Relaxed structures: Cmcm Pd3S(111) on F-43m CdS(100)

3 cells of Pd3S(111) on 6 of CdS(100), with [01-1] along [01-1]; the film is strained by +3.8% and −4.9% in the plane and +1.2% along its normal. The learned potential PET-MAD placed the film on the substrate, for up to three pairs of terminations. DFT then relaxed up to 6 Å on each side of the interface, with the rest of the substrate held and the rest of the film rigid, and the same atoms of each slab alone.

The strained slab of Cmcm Pd3S(111) alone (72 Pd and 24 S atoms), relaxed in r2SCAN+rVV10:
96
Lattice="0 8.2902 0 -12.4352 -4.1451 0 0 0 26.88" pbc="T T F"
Pd -11.229 3.857 6.996
Pd -7.071 5.334 6.991
Pd -2.873 6.63 6.967
Pd -9.65 -2.397 7.484
Pd -5.406 -0.992 7.506
Pd -8.524 3.172 7.466
Pd -4.394 4.512 7.483
Pd -0.211 5.822 7.527
Pd -1.316 0.382 7.55
Pd -12.267 -1.509 7.927
Pd -8.065 -0.262 7.988
Pd -3.951 1.235 7.957
S -10.333 -0.509 8.566
S -6.193 0.883 8.561
S -2.048 2.286 8.571
Pd -10.249 1.713 8.839
Pd -6.171 3.113 8.86
S -10.14 4.016 8.946
Pd -2.043 4.503 8.883
S -5.993 5.406 8.947
S -1.85 6.796 8.95
Pd -12.312 3.481 9.72
Pd -8.191 4.931 9.695
Pd -4.037 6.302 9.708
Pd -12.03 0.109 10.196
Pd -7.866 1.446 10.218
Pd -3.745 2.851 10.219
Pd -9.259 -0.831 10.608
Pd -5.098 0.555 10.596
Pd -0.942 1.942 10.589
Pd -10.656 -3.111 10.992
Pd -6.508 -1.715 10.991
Pd -2.357 -0.326 10.99
Pd -10.29 1.595 11.675
Pd -6.146 2.968 11.686
Pd -1.994 4.336 11.696
S -8.375 2.654 12.228
S -4.23 4.036 12.228
S -0.085 5.418 12.228
Pd -12.429 3.541 12.438
Pd -8.284 4.922 12.438
Pd -4.139 6.304 12.438
S -12.333 -2.485 12.642
S -8.188 -1.103 12.642
S -4.043 0.279 12.642
Pd -10.441 -1.416 13.204
Pd -6.296 -0.035 13.204
Pd -2.151 1.347 13.204
Pd -10.044 3.331 13.862
Pd -5.899 4.713 13.862
Pd -1.754 6.095 13.862
Pd -11.454 1.051 14.244
Pd -7.309 2.433 14.244
Pd -3.164 3.815 14.244
Pd -8.715 0.149 14.627
Pd -4.569 1.53 14.627
Pd -0.424 2.912 14.627
Pd -8.314 4.927 15.235
Pd -4.169 6.309 15.235
Pd -0.024 7.691 15.235
S -10.519 4.52 15.821
S -6.374 5.902 15.821
S -2.229 7.284 15.821
Pd -10.437 -1.5 16.037
Pd -6.291 -0.118 16.037
Pd -2.146 1.264 16.037
S -10.406 0.767 16.277
S -6.261 2.149 16.277
S -2.116 3.53 16.277
Pd -8.444 1.659 16.905
Pd -4.299 3.041 16.905
Pd -0.154 4.422 16.905
Pd -12.179 -3.124 17.474
Pd -8.034 -1.742 17.474
Pd -3.889 -0.361 17.474
Pd -9.414 4.138 17.768
Pd -5.269 5.52 17.768
Pd -1.123 6.902 17.768
Pd -10.875 1.827 18.364
Pd -6.73 3.208 18.364
Pd -2.585 4.59 18.364
Pd -10.389 -1.514 18.908
Pd -6.244 -0.133 18.908
Pd -2.099 1.249 18.908
S -8.322 -0.856 19.621
S -4.177 0.526 19.621
S -0.032 1.908 19.621
Pd -8.49 1.427 19.686
Pd -4.345 2.808 19.686
Pd -0.2 4.19 19.686
S -8.534 3.741 19.891
Pd -11.065 4.145 19.946
S -4.389 5.123 19.891
Pd -6.92 5.527 19.946
S -0.244 6.505 19.891
Pd -2.775 6.909 19.946

The interface (48 Cd, 72 Pd and 72 S atoms), relaxed in r2SCAN+rVV10:
192
Lattice="0 8.2902 0 -12.4352 -4.1451 0 0 0 50.4" pbc="T T F"
S -10.463 -0.009 6.647
S -2.173 -0.009 6.647
S -6.318 4.136 6.647
Cd -10.338 -1.608 8.406
Cd -10.334 1.603 8.394
Cd -2.044 1.603 8.394
Cd -6.193 2.537 8.406
Cd -6.189 5.748 8.394
Cd -2.048 6.682 8.406
S -12.427 -2.077 9.809
S -8.274 -2.069 9.806
S -12.419 2.076 9.806
S -8.282 2.068 9.809
S -4.129 2.076 9.806
S -4.137 6.213 9.809
Cd -8.271 -0.001 11.283
Cd -4.167 0.001 11.277
Cd -12.416 4.144 11.283
Cd -8.312 4.146 11.277
Cd -4.126 4.144 11.283
Cd -0.021 4.146 11.277
S -10.363 0 12.735
S -6.218 0 12.735
S -2.072 0 12.735
S -10.363 4.145 12.735
S -6.218 4.145 12.735
S -2.072 4.145 12.735
Cd -10.363 -2.072 14.201
Cd -6.218 -2.073 14.201
Cd -10.363 2.072 14.201
Cd -6.218 2.073 14.201
Cd -2.072 2.072 14.201
Cd -2.072 6.218 14.201
S -8.29 -2.072 15.666
S -8.29 2.072 15.666
S -4.145 2.072 15.666
S 0 2.072 15.666
S -4.145 6.218 15.666
S 0 6.218 15.666
Cd -8.29 0 17.132
Cd -4.145 0 17.132
Cd 0 0 17.132
Cd -8.29 4.145 17.132
Cd -4.145 4.145 17.132
Cd 0 4.145 17.132
S -10.363 0 18.597
S -6.218 0 18.597
S -2.072 0 18.597
S -10.363 4.145 18.597
S -6.218 4.145 18.597
S -2.072 4.145 18.597
Cd -10.363 -2.072 20.063
Cd -6.218 -2.073 20.063
Cd -10.363 2.072 20.063
Cd -6.218 2.073 20.063
Cd -2.072 2.072 20.063
Cd -2.072 6.218 20.063
S -8.29 -2.072 21.528
S -8.29 2.072 21.528
S -4.145 2.072 21.528
S 0 2.072 21.528
S -4.145 6.218 21.528
S 0 6.218 21.528
Cd -8.29 0 22.994
Cd -4.145 0 22.994
Cd 0 0 22.994
Cd -8.29 4.145 22.994
Cd -4.145 4.145 22.994
Cd 0 4.145 22.994
S -10.363 0 24.459
S -6.218 0 24.459
S -2.072 0 24.459
S -10.363 4.145 24.459
S -6.218 4.145 24.459
S -2.072 4.145 24.459
Cd -6.411 -2.05 25.85
Cd -6.106 2.053 25.88
Cd -1.943 2.094 25.911
Cd -2.11 6.203 25.928
Cd -10.433 -2.093 25.956
Cd -10.367 2.098 25.961
S -4.311 6.129 27.228
S -8.189 1.963 27.265
S -0.056 6.353 27.341
S -4.023 1.913 27.362
S -8.355 -2.101 27.457
S -12.433 -1.939 27.584
Cd -4.61 3.98 28.641
Cd -7.751 4.028 28.727
Cd -4.403 -0.199 28.808
Cd -8.433 -0.07 28.991
Cd -0.583 0.143 28.995
Cd -12.007 0.176 29.005
S -10.235 3.199 29.58
S -2.263 5.451 29.77
S -6.302 0.988 30.126
Pd -10.084 1.178 30.702
Pd -2.746 -0.835 30.842
Pd -6.046 3.183 30.828
Pd -0.289 6.369 30.822
Pd -7.057 5.801 30.879
Pd -4.319 5.258 30.985
Pd -11.296 -3.725 31.146
Pd -1.452 3.93 31.236
Pd -8.758 3.755 31.277
Pd -9.71 -1.488 31.48
Pd -1.353 1.261 31.74
Pd -5.45 -0.499 31.756
S -3.521 0.711 32.419
S -11.847 -1.868 32.453
S -7.744 -0.939 32.457
Pd -7.406 1.355 32.483
Pd -3.601 2.967 32.664
Pd -11.609 0.4 32.815
S -11.837 2.715 32.931
S -3.518 5.177 33.117
S -7.615 3.569 33.179
Pd -5.736 4.791 33.355
Pd -1.529 6.21 33.368
Pd -9.684 2.595 33.603
Pd -1.137 2.842 34.027
Pd -9.265 -0.176 34.078
Pd -5.186 1.194 34.152
Pd -2.432 0.447 34.45
Pd -10.805 -2.317 34.473
Pd -6.623 -1.07 34.474
Pd -12.176 3.713 34.913
Pd -8.119 4.981 34.89
Pd -3.913 6.461 34.92
Pd -7.645 1.422 35.527
Pd -3.523 2.836 35.539
Pd -11.791 0.056 35.571
S -9.909 1.159 36.094
S -5.764 2.541 36.094
S -1.619 3.923 36.094
Pd -9.818 3.427 36.304
Pd -5.673 4.809 36.304
Pd -1.528 6.191 36.304
S -9.722 -2.598 36.508
S -5.577 -1.216 36.508
S -1.432 0.165 36.508
Pd -11.975 -2.911 37.07
Pd -7.83 -1.53 37.07
Pd -3.685 -0.148 37.07
Pd -11.578 1.836 37.728
Pd -7.433 3.218 37.728
Pd -3.288 4.599 37.728
Pd -8.843 0.938 38.11
Pd -4.698 2.32 38.11
Pd -0.553 3.701 38.11
Pd -10.248 -1.346 38.493
Pd -6.103 0.035 38.493
Pd -1.958 1.417 38.493
Pd -9.848 3.432 39.101
Pd -5.703 4.814 39.101
Pd -1.558 6.196 39.101
S -12.053 3.025 39.688
S -7.908 4.407 39.688
S -3.762 5.789 39.688
Pd -11.97 -2.994 39.904
Pd -7.825 -1.613 39.904
Pd -3.68 -0.231 39.904
S -11.94 -0.728 40.143
S -7.795 0.653 40.143
S -3.65 2.035 40.143
Pd -9.978 0.164 40.771
Pd -5.833 1.546 40.771
Pd -1.688 2.927 40.771
Pd -9.568 5.053 41.34
Pd -5.423 6.434 41.34
Pd -1.278 7.816 41.34
Pd -10.947 2.643 41.635
Pd -6.802 4.025 41.635
Pd -2.657 5.407 41.635
Pd -12.409 0.331 42.23
Pd -8.264 1.713 42.23
Pd -4.119 3.095 42.23
Pd -11.923 -3.01 42.775
Pd -7.778 -1.628 42.775
Pd -3.633 -0.246 42.775
S -9.856 -2.351 43.487
S -5.711 -0.969 43.487
S -1.566 0.413 43.487
Pd -10.024 -0.068 43.552
Pd -5.879 1.313 43.552
Pd -1.734 2.695 43.552
S -10.068 2.246 43.758
S -5.923 3.628 43.758
Pd -8.454 4.032 43.812
S -1.778 5.009 43.758
Pd -4.309 5.413 43.812
Pd -0.163 6.795 43.812

The interface (48 Cd, 72 Pd and 72 S atoms), relaxed in r2SCAN+rVV10:
192
Lattice="0 8.2902 0 -12.4352 -4.1451 0 0 0 50.4" pbc="T T F"
Cd -8.288 -0.008 7.137
Cd -12.433 4.137 7.137
Cd -4.143 4.137 7.137
S -10.613 -0.001 7.341
S -5.963 -0.002 7.338
S -2.323 -0.001 7.341
S -10.108 4.143 7.338
S -6.468 4.144 7.341
S -1.817 4.143 7.338
Cd -10.362 -2.076 8.828
Cd -10.362 2.071 8.831
Cd -6.217 2.069 8.828
Cd -2.072 2.071 8.831
Cd -6.217 6.216 8.831
Cd -2.072 6.214 8.828
S -8.29 -2.06 10.313
S -8.289 2.061 10.313
S -4.145 2.085 10.313
S 0.001 2.061 10.313
S -4.144 6.206 10.313
S 0 6.23 10.313
Cd -8.29 0 11.763
Cd -4.145 0 11.763
Cd 0 0 11.763
Cd -8.29 4.145 11.763
Cd -4.145 4.145 11.763
Cd 0 4.145 11.763
S -10.363 0 13.228
S -6.218 0 13.228
S -2.072 0 13.228
S -10.363 4.145 13.228
S -6.218 4.145 13.228
S -2.072 4.145 13.228
Cd -10.363 -2.072 14.694
Cd -6.218 -2.073 14.694
Cd -10.363 2.072 14.694
Cd -6.218 2.073 14.694
Cd -2.072 2.072 14.694
Cd -2.072 6.218 14.694
S -8.29 -2.072 16.159
S -8.29 2.072 16.159
S -4.145 2.072 16.159
S 0 2.072 16.159
S -4.145 6.218 16.159
S 0 6.218 16.159
Cd -8.29 0 17.625
Cd -4.145 0 17.625
Cd 0 0 17.625
Cd -8.29 4.145 17.625
Cd -4.145 4.145 17.625
Cd 0 4.145 17.625
S -10.363 0 19.09
S -6.218 0 19.09
S -2.072 0 19.09
S -10.363 4.145 19.09
S -6.218 4.145 19.09
S -2.072 4.145 19.09
Cd -10.363 -2.072 20.556
Cd -6.218 -2.073 20.556
Cd -10.363 2.072 20.556
Cd -6.218 2.073 20.556
Cd -2.072 2.072 20.556
Cd -2.072 6.218 20.556
S -8.29 -2.072 22.021
S -8.29 2.072 22.021
S -4.145 2.072 22.021
S 0 2.072 22.021
S -4.145 6.218 22.021
S 0 6.218 22.021
Cd -8.29 0 23.487
Cd -4.145 0 23.487
Cd 0 0 23.487
Cd -8.29 4.145 23.487
Cd -4.145 4.145 23.487
Cd 0 4.145 23.487
S -10.362 -0.096 24.92
S -2.084 -0.012 24.923
S -6.211 0.131 24.931
S -10.345 4.062 24.941
S -2.07 4.083 24.93
S -6.234 4.299 24.96
Cd -2.113 6.186 26.324
Cd -10.446 -2.158 26.413
Cd -6.372 -1.895 26.42
Cd -10.23 1.972 26.362
Cd -6.026 2.201 26.38
Cd -2.056 2.025 26.452
S -12.397 1.782 27.66
S -8.16 1.943 27.816
S -4.185 6.377 27.78
S -8.433 -1.664 27.932
S -0.018 1.495 27.864
S -4.078 2.531 27.894
Cd -8.083 4.315 28.477
Cd -0.083 3.753 28.782
Cd -4.059 0.29 28.963
Pd -12.257 2.754 29.793
Pd -3.86 5.122 29.801
Pd -8.224 2.158 30.22
S -6.091 4.734 30.347
Pd -9.925 -2.39 30.439
S -10.182 3.564 30.413
S -1.958 6.348 30.442
Pd -5.954 -1.235 30.547
S -10.226 -0.118 30.671
Pd -1.896 0.399 30.66
S -6.23 1.032 30.843
S -1.929 2.677 30.759
Pd -4.142 2.111 31.181
Pd -12.241 -0.891 31.482
Pd -8.187 -0.2 31.683
Pd -11.872 4.249 31.982
Pd -7.668 5.315 31.984
Pd -3.61 6.916 32
Pd -4.975 4.529 32.367
Pd -0.77 5.984 32.361
Pd -9.256 3.286 32.521
Pd -10.513 0.901 32.751
Pd -6.489 2.233 32.783
Pd -2.274 3.704 32.776
Pd -10.185 -2.341 33.255
Pd -6.017 -1.296 33.43
Pd -1.834 0.05 33.485
S -12.349 -2.972 34.026
S -8.206 -1.615 34.034
S -4.089 -0.23 34.018
Pd -4.004 2.027 34.163
Pd -12.328 -0.683 34.261
Pd -8.152 0.671 34.31
S -12.205 1.579 34.404
S -8.063 2.952 34.433
S -3.918 4.309 34.393
Pd -10.277 2.537 35.048
Pd -6.132 3.985 34.978
Pd -2.002 5.4 34.967
Pd -9.884 -0.973 35.652
Pd -5.739 0.408 35.652
Pd -1.593 1.79 35.652
Pd -11.294 -3.253 36.034
Pd -7.149 -1.872 36.034
Pd -3.004 -0.49 36.034
Pd -8.554 4.134 36.417
Pd -4.409 5.516 36.417
Pd -0.264 6.898 36.417
Pd -12.305 -0.787 37.07
Pd -8.16 0.595 37.07
Pd -4.015 1.976 37.07
S -10.412 0.28 37.631
S -6.267 1.661 37.631
S -2.122 3.043 37.631
Pd -10.321 2.548 37.841
Pd -6.176 3.93 37.841
Pd -2.031 5.311 37.841
S -10.226 4.813 38.045
S -6.081 6.194 38.045
S -1.935 7.576 38.045
Pd -8.315 -2.445 38.596
Pd -4.17 -1.063 38.596
Pd -0.025 0.319 38.596
Pd -12.106 0.903 39.273
Pd -7.961 2.285 39.273
Pd -3.816 3.666 39.273
Pd -9.332 -0.026 39.661
Pd -5.187 1.355 39.661
Pd -1.042 2.737 39.661
Pd -10.706 -2.335 40.044
Pd -6.561 -0.954 40.044
Pd -2.416 0.428 40.044
Pd -10.405 2.539 40.569
Pd -6.26 3.921 40.569
Pd -2.115 5.303 40.569
S -8.433 3.42 41.33
S -4.288 4.802 41.33
S -0.143 6.184 41.33
Pd -8.289 -2.573 41.458
Pd -4.144 -1.191 41.458
Pd 0.001 0.19 41.458
S -12.391 -1.723 41.702
S -8.246 -0.342 41.702
S -4.101 1.04 41.702
Pd -10.47 -0.696 42.271
Pd -6.325 0.685 42.271
Pd -2.18 2.067 42.271
Pd -8.982 1.548 42.756
Pd -4.837 2.929 42.756
Pd -10.05 4.287 42.808
Pd -0.692 4.311 42.756
Pd -5.905 5.668 42.808
Pd -1.76 7.05 42.808
Pd -11.51 2.155 43.306
Pd -7.365 3.536 43.306
Pd -3.219 4.918 43.306

The strained slab of Cmcm Pd3S(111) alone (72 Pd and 24 S atoms), relaxed in r2SCAN+rVV10:
96
Lattice="0 8.2902 0 -12.4352 -4.1451 0 0 0 26.88" pbc="T T F"
Pd -11.616 1.824 6.928
Pd -7.474 3.211 6.925
Pd -3.329 4.586 6.927
S -10.066 3.598 6.982
S -5.921 4.983 6.983
S -1.779 6.362 6.983
Pd -10.141 -2.407 7.307
Pd -5.998 -1.021 7.307
S -10.232 -0.121 7.269
Pd -1.849 0.358 7.306
S -6.089 1.265 7.267
S -1.942 2.644 7.27
Pd -12.326 -0.773 8.022
Pd -8.182 0.614 8.022
Pd -4.036 1.989 8.022
Pd -11.872 4.089 8.554
Pd -7.728 5.472 8.553
Pd -3.583 6.855 8.552
Pd -9.166 3.192 9.071
Pd -5.021 4.574 9.071
Pd -0.877 5.954 9.07
Pd -10.524 0.813 9.425
Pd -6.379 2.196 9.423
Pd -2.234 3.576 9.424
Pd -10.141 -2.693 10.056
Pd -5.996 -1.311 10.056
Pd -1.851 0.07 10.055
S -12.349 -3.064 10.625
S -8.204 -1.682 10.625
S -4.059 -0.3 10.625
Pd -12.291 -0.797 10.856
Pd -8.146 0.585 10.856
Pd -4.001 1.966 10.856
S -12.223 1.478 11.058
S -8.077 2.86 11.059
S -3.932 4.241 11.059
Pd -10.288 2.502 11.64
Pd -6.143 3.883 11.64
Pd -1.998 5.265 11.64
Pd -9.882 -1.05 12.272
Pd -5.737 0.332 12.272
Pd -1.592 1.714 12.272
Pd -11.292 -3.33 12.654
Pd -7.147 -1.948 12.654
Pd -3.002 -0.566 12.654
Pd -8.553 4.058 13.037
Pd -4.408 5.44 13.037
Pd -0.263 6.821 13.037
Pd -12.304 -0.863 13.69
Pd -8.159 0.518 13.69
Pd -4.013 1.9 13.69
S -10.411 0.204 14.251
S -6.266 1.585 14.251
S -2.121 2.967 14.251
Pd -10.32 2.472 14.461
Pd -6.175 3.853 14.461
Pd -2.03 5.235 14.461
S -10.224 4.736 14.665
S -6.079 6.118 14.665
S -1.934 7.5 14.665
Pd -8.313 -2.521 15.216
Pd -4.168 -1.139 15.216
Pd -0.023 0.242 15.216
Pd -12.105 0.827 15.893
Pd -7.96 2.208 15.893
Pd -3.815 3.59 15.893
Pd -9.33 -0.102 16.281
Pd -5.185 1.279 16.281
Pd -1.04 2.661 16.281
Pd -10.704 -2.412 16.664
Pd -6.559 -1.03 16.664
Pd -2.414 0.352 16.664
Pd -10.403 2.463 17.189
Pd -6.258 3.845 17.189
Pd -2.113 5.226 17.189
S -8.432 3.344 17.95
S -4.287 4.726 17.95
S -0.142 6.107 17.95
Pd -12.433 -4.031 18.078
Pd -8.287 -2.649 18.078
Pd -4.143 -1.268 18.078
S -12.389 -1.8 18.322
S -8.244 -0.418 18.322
S -4.099 0.964 18.322
Pd -10.468 -0.773 18.891
Pd -6.323 0.609 18.891
Pd -2.178 1.991 18.891
Pd -8.98 1.472 19.376
Pd -4.835 2.853 19.376
Pd -10.049 4.21 19.428
Pd -0.69 4.235 19.376
Pd -5.904 5.592 19.428
Pd -1.759 6.974 19.428
Pd -11.508 2.078 19.926
Pd -7.363 3.46 19.926
Pd -3.218 4.842 19.926
